Relaxed structures: P63mc BeO(10-10) on I4/mcm Ba3TiS5(001)

6 cells of BeO(10-10) on 1 of Ba3TiS5(001), with [1-210] along [100]; the film is strained by +4.5% and −3.5% in the plane and −0.5% along its normal. The learned potential PET-MAD placed the film on the substrate, for up to three pairs of terminations. DFT then relaxed up to 6 Å on each side of the interface, with the rest of the substrate held and the rest of the film rigid, and the same atoms of each slab alone.

The interface (18 Ba, 84 Be, 84 O, 30 S and 6 Ti atoms), relaxed in r2SCAN+rVV10:
222
Lattice="8.4275 0 0 0 8.4275 0 0 0 51.2" pbc="T T F"
S 3.976 4.101 6.727
Ba 3.47 6.873 7.003
Ba 1.348 3.05 7.115
S 2.66 0.915 8.867
S 1.265 5.568 8.908
S 7.304 2.8 9.054
S 5.559 7.115 9.118
Ti 0.041 4.239 10.294
Ba 4.325 4.189 10.318
Ti 4.16 8.4 10.3
Ba 8.389 0.002 10.607
S 5.363 1.309 11.659
S 1.359 3.022 11.661
S 7.19 5.414 11.73
S 2.994 7.146 11.741
S 0 0 13.795
Ba 2.854 1.36 13.795
Ba 7.067 2.854 13.795
S 4.214 4.214 13.795
Ba 1.36 5.574 13.795
Ba 5.574 7.067 13.795
S 5.47 1.257 15.902
S 1.257 2.957 15.902
S 7.171 5.47 15.902
S 2.957 7.171 15.902
Ba 0 0 17.262
Ti 4.214 0 17.262
Ti 0 4.214 17.262
Ba 4.214 4.214 17.262
S 2.957 1.257 18.621
S 7.171 2.957 18.621
S 1.257 5.47 18.621
S 5.47 7.171 18.621
S 0 0 20.729
Ba 5.574 1.36 20.729
Ba 1.36 2.854 20.729
S 4.214 4.214 20.729
Ba 7.067 5.574 20.729
Ba 2.854 7.067 20.729
S 3.002 1.287 22.802
S 7.161 3.005 22.787
S 1.314 5.404 22.846
S 5.379 7.133 22.83
Ba 8.367 0.013 23.914
Ba 4.314 4.189 24.145
Ti 4.184 0.012 24.222
Ti 8.419 4.203 24.217
S 5.535 1.29 25.44
S 7.243 5.634 25.452
S 1.223 2.873 25.586
S 2.665 7.428 25.596
Ba 1.266 5.46 27.356
Ba 3.228 1.476 27.488
S 4.005 4.25 27.772
Be 4.276 3.646 29.744
O 1.511 2.08 29.96
O 4.282 2.058 29.973
O 7.113 2.091 29.984
O 1.488 6.334 29.957
O 7.127 6.326 29.965
O 4.296 6.353 30.06
Be 1.517 3.562 30.24
Be 7.087 3.58 30.157
Be 7.104 7.806 30.198
Be 1.49 7.805 30.275
Be 4.314 7.809 30.28
Be 0.077 1.613 30.599
Be 5.696 1.633 30.612
O 0.094 4.193 30.624
O 5.706 4.183 30.623
Be 0.068 5.825 30.635
Be 2.92 5.795 30.621
Be 5.703 5.792 30.554
Be 2.918 1.636 30.688
O 2.876 4.188 30.694
O 0.086 8.41 30.676
O 2.887 8.421 30.687
O 5.72 8.419 30.684
Be 5.676 3.705 32.221
O 0.092 2.092 32.263
O 2.895 2.091 32.287
O 5.699 2.093 32.268
Be 0.08 3.697 32.288
Be 2.924 3.709 32.262
O 0.089 6.302 32.267
O 2.882 6.305 32.284
O 5.716 6.3 32.28
Be 0.078 7.913 32.306
Be 2.896 7.904 32.316
Be 5.716 7.901 32.296
Be 1.488 1.617 33.011
Be 4.308 1.617 33.008
Be 7.102 1.623 32.999
O 1.486 4.193 32.995
O 4.303 4.2 32.997
O 7.108 4.192 32.983
Be 1.492 5.812 33.011
Be 4.308 5.819 33.001
Be 7.099 5.812 33.004
O 1.487 8.414 33
O 4.303 8.411 32.996
O 7.112 8.417 33.001
O 1.489 2.09 34.582
O 4.298 2.09 34.582
O 7.107 2.09 34.582
Be 1.492 3.705 34.563
Be 4.301 3.705 34.563
Be 7.111 3.705 34.563
O 1.489 6.303 34.582
O 4.298 6.303 34.582
O 7.107 6.303 34.582
Be 1.492 7.919 34.563
Be 4.301 7.919 34.563
Be 7.111 7.919 34.563
Be 0.087 1.598 35.334
Be 2.897 1.598 35.334
Be 5.706 1.598 35.334
O 0.085 4.197 35.316
O 2.894 4.197 35.316
O 5.703 4.197 35.316
Be 0.087 5.812 35.334
Be 2.897 5.812 35.334
Be 5.706 5.812 35.334
O 0.085 8.411 35.316
O 2.894 8.411 35.316
O 5.703 8.411 35.316
O 0.084 2.09 36.898
O 2.893 2.09 36.898
O 5.703 2.09 36.898
Be 0.088 3.705 36.88
Be 2.897 3.705 36.88
Be 5.706 3.705 36.88
O 0.084 6.303 36.898
O 2.893 6.303 36.898
O 5.703 6.303 36.898
Be 0.088 7.919 36.88
Be 2.897 7.919 36.88
Be 5.706 7.919 36.88
O 1.49 4.197 37.633
O 4.299 4.197 37.633
O 7.108 4.197 37.633
O 1.49 8.411 37.633
O 4.299 8.411 37.633
O 7.108 8.411 37.633
Be 1.492 1.598 37.65
Be 4.301 1.598 37.65
Be 7.11 1.598 37.65
Be 1.492 5.812 37.65
Be 4.301 5.812 37.65
Be 7.11 5.812 37.65
O 1.489 2.09 39.215
O 4.298 2.09 39.215
O 7.107 2.09 39.215
Be 1.492 3.705 39.197
Be 4.301 3.705 39.197
Be 7.111 3.705 39.197
O 1.489 6.303 39.215
O 4.298 6.303 39.215
O 7.107 6.303 39.215
Be 1.492 7.919 39.197
Be 4.301 7.919 39.197
Be 7.111 7.919 39.197
O 0.085 4.197 39.949
O 2.894 4.197 39.949
O 5.704 4.197 39.949
O 0.085 8.411 39.949
O 2.894 8.411 39.949
O 5.704 8.411 39.949
Be 0.087 1.598 39.967
Be 2.897 1.598 39.967
Be 5.706 1.598 39.967
Be 0.087 5.812 39.967
Be 2.897 5.812 39.967
Be 5.706 5.812 39.967
O 0.086 2.094 41.531
O 2.895 2.094 41.531
O 5.704 2.094 41.531
Be 0.087 3.718 41.521
Be 2.896 3.718 41.521
Be 5.705 3.718 41.521
O 0.086 6.308 41.531
O 2.895 6.308 41.531
O 5.704 6.308 41.531
Be 0.087 7.931 41.521
Be 2.896 7.931 41.521
Be 5.705 7.931 41.521
Be 1.491 1.591 42.234
Be 4.3 1.591 42.234
Be 7.109 1.591 42.234
O 1.492 4.201 42.248
O 4.301 4.201 42.248
O 7.11 4.201 42.248
Be 1.491 5.805 42.234
Be 4.3 5.805 42.234
Be 7.109 5.805 42.234
O 1.492 8.415 42.248
O 4.301 8.415 42.248
O 7.11 8.415 42.248
O 1.492 2.094 43.857
O 4.301 2.094 43.857
O 7.11 2.094 43.857
Be 1.491 3.724 43.911
Be 4.301 3.724 43.911
Be 7.11 3.724 43.911
O 1.492 6.307 43.857
O 4.301 6.307 43.857
O 7.11 6.307 43.857
Be 1.491 7.938 43.911
Be 4.301 7.938 43.911
Be 7.11 7.938 43.911
Be 0.088 1.484 44.314
Be 2.897 1.484 44.314
Be 5.706 1.484 44.314
Be 0.088 5.698 44.314
Be 2.897 5.698 44.314
Be 5.706 5.698 44.314
O 0.086 0.002 44.529
O 2.896 0.002 44.529
O 5.705 0.002 44.529
O 0.086 4.216 44.529
O 2.896 4.216 44.529
O 5.705 4.216 44.529

The strained slab of P63mc BeO(10-10) alone (84 Be and 84 O atoms), relaxed in r2SCAN+rVV10:
168
Lattice="8.4275 0 0 0 8.4275 0 0 0 28" pbc="T T F"
O 1.475 2.107 6.727
O 4.284 2.107 6.727
O 7.093 2.107 6.727
O 1.475 6.321 6.727
O 4.284 6.321 6.727
O 7.093 6.321 6.727
Be 1.475 3.587 6.934
Be 4.284 3.587 6.934
Be 7.093 3.587 6.934
Be 1.475 7.801 6.934
Be 4.284 7.801 6.934
Be 7.093 7.801 6.934
Be 0.07 1.615 7.336
Be 2.88 1.615 7.336
Be 5.688 1.615 7.336
Be 0.07 5.828 7.336
Be 2.88 5.828 7.336
Be 5.688 5.828 7.336
O 0.07 4.197 7.398
O 2.88 4.197 7.398
O 5.689 4.197 7.398
O 0.07 8.411 7.399
O 2.88 8.411 7.398
O 5.689 8.411 7.399
O 0.071 2.093 9.012
O 2.88 2.093 9.012
O 5.689 2.093 9.012
Be 0.071 3.698 9.024
Be 2.88 3.699 9.024
Be 5.689 3.698 9.024
O 0.07 6.306 9.012
O 2.88 6.307 9.012
O 5.689 6.307 9.012
Be 0.071 7.912 9.024
Be 2.88 7.912 9.024
Be 5.689 7.912 9.024
Be 1.475 1.613 9.739
Be 4.284 1.613 9.739
Be 7.093 1.612 9.739
O 1.476 4.199 9.731
O 4.285 4.199 9.731
O 7.094 4.198 9.731
Be 1.475 5.826 9.739
Be 4.284 5.826 9.739
Be 7.093 5.826 9.739
O 1.476 8.413 9.731
O 4.285 8.413 9.731
O 7.094 8.412 9.731
O 1.474 2.091 11.317
O 4.283 2.091 11.317
O 7.092 2.091 11.317
Be 1.478 3.706 11.299
Be 4.287 3.706 11.299
Be 7.096 3.706 11.299
O 1.474 6.304 11.317
O 4.283 6.304 11.317
O 7.092 6.304 11.317
Be 1.478 7.92 11.299
Be 4.287 7.92 11.299
Be 7.096 7.92 11.299
Be 0.072 1.599 12.07
Be 2.882 1.599 12.07
Be 5.691 1.599 12.07
O 0.07 4.198 12.052
O 2.88 4.198 12.052
O 5.689 4.198 12.052
Be 0.072 5.813 12.07
Be 2.882 5.813 12.07
Be 5.691 5.813 12.07
O 0.07 8.411 12.052
O 2.88 8.411 12.052
O 5.689 8.411 12.052
O 0.07 2.091 13.634
O 2.879 2.091 13.634
O 5.688 2.091 13.634
Be 0.073 3.706 13.616
Be 2.882 3.706 13.616
Be 5.691 3.706 13.616
O 0.07 6.304 13.634
O 2.879 6.304 13.634
O 5.688 6.304 13.634
Be 0.073 7.92 13.616
Be 2.882 7.92 13.616
Be 5.691 7.92 13.616
Be 1.477 1.599 14.386
Be 4.286 1.599 14.386
Be 7.095 1.599 14.386
O 1.475 4.198 14.368
O 4.284 4.198 14.368
O 7.093 4.198 14.368
Be 1.477 5.813 14.386
Be 4.286 5.813 14.386
Be 7.095 5.813 14.386
O 1.475 8.411 14.368
O 4.284 8.411 14.368
O 7.093 8.411 14.368
Be 1.478 3.706 15.932
Be 4.287 3.706 15.932
Be 7.096 3.706 15.932
Be 1.478 7.92 15.932
Be 4.287 7.92 15.932
Be 7.096 7.92 15.932
O 1.474 2.091 15.951
O 4.283 2.091 15.951
O 7.092 2.091 15.951
O 1.474 6.304 15.951
O 4.283 6.304 15.951
O 7.092 6.304 15.951
Be 0.072 1.599 16.703
Be 2.882 1.599 16.703
Be 5.691 1.599 16.703
O 0.07 4.198 16.685
O 2.88 4.198 16.685
O 5.689 4.198 16.685
Be 0.072 5.813 16.703
Be 2.882 5.813 16.703
Be 5.691 5.813 16.703
O 0.07 8.411 16.685
O 2.88 8.411 16.685
O 5.689 8.411 16.685
O 0.071 2.095 18.267
O 2.88 2.095 18.267
O 5.689 2.095 18.267
Be 0.072 3.719 18.257
Be 2.881 3.719 18.257
Be 5.69 3.719 18.257
O 0.071 6.309 18.267
O 2.88 6.309 18.267
O 5.689 6.309 18.267
Be 0.072 7.932 18.257
Be 2.881 7.932 18.257
Be 5.69 7.932 18.257
Be 1.476 1.592 18.97
Be 4.285 1.592 18.97
Be 7.094 1.592 18.97
O 1.477 4.202 18.984
O 4.286 4.202 18.984
O 7.095 4.202 18.984
Be 1.476 5.806 18.97
Be 4.285 5.806 18.97
Be 7.094 5.806 18.97
O 1.477 8.415 18.984
O 4.286 8.415 18.984
O 7.095 8.415 18.984
O 1.477 2.094 20.593
O 4.286 2.094 20.593
O 7.096 2.094 20.593
Be 1.476 3.725 20.647
Be 4.286 3.725 20.647
Be 7.095 3.725 20.647
O 1.477 6.308 20.593
O 4.286 6.308 20.593
O 7.096 6.308 20.593
Be 1.476 7.938 20.647
Be 4.286 7.938 20.647
Be 7.095 7.938 20.647
Be 0.073 1.485 21.049
Be 2.882 1.485 21.049
Be 5.691 1.485 21.049
Be 0.073 5.699 21.049
Be 2.882 5.699 21.049
Be 5.691 5.699 21.049
O 0.072 0.003 21.265
O 2.881 0.003 21.265
O 5.69 0.003 21.265
O 0.072 4.216 21.265
O 2.881 4.216 21.265
O 5.69 4.216 21.265
